Relaxed crystal structures

MoSi (P-6m2), relaxed in r2SCAN:
{"group": "P-6m2", "cell": {"a": 3.129, "c": 3.486}, "sites": [["Mo", "1a", 0, 0, 0], ["Si", "1d", "1/3", "2/3", 0.5]]}

HfMo (Pm-3m), relaxed in r2SCAN:
{"group": "Pm-3m", "cell": {"a": 3.31}, "sites": [["Mo", "1a", 0, 0, 0], ["Hf", "1b", 0.5, 0.5, 0.5]]}
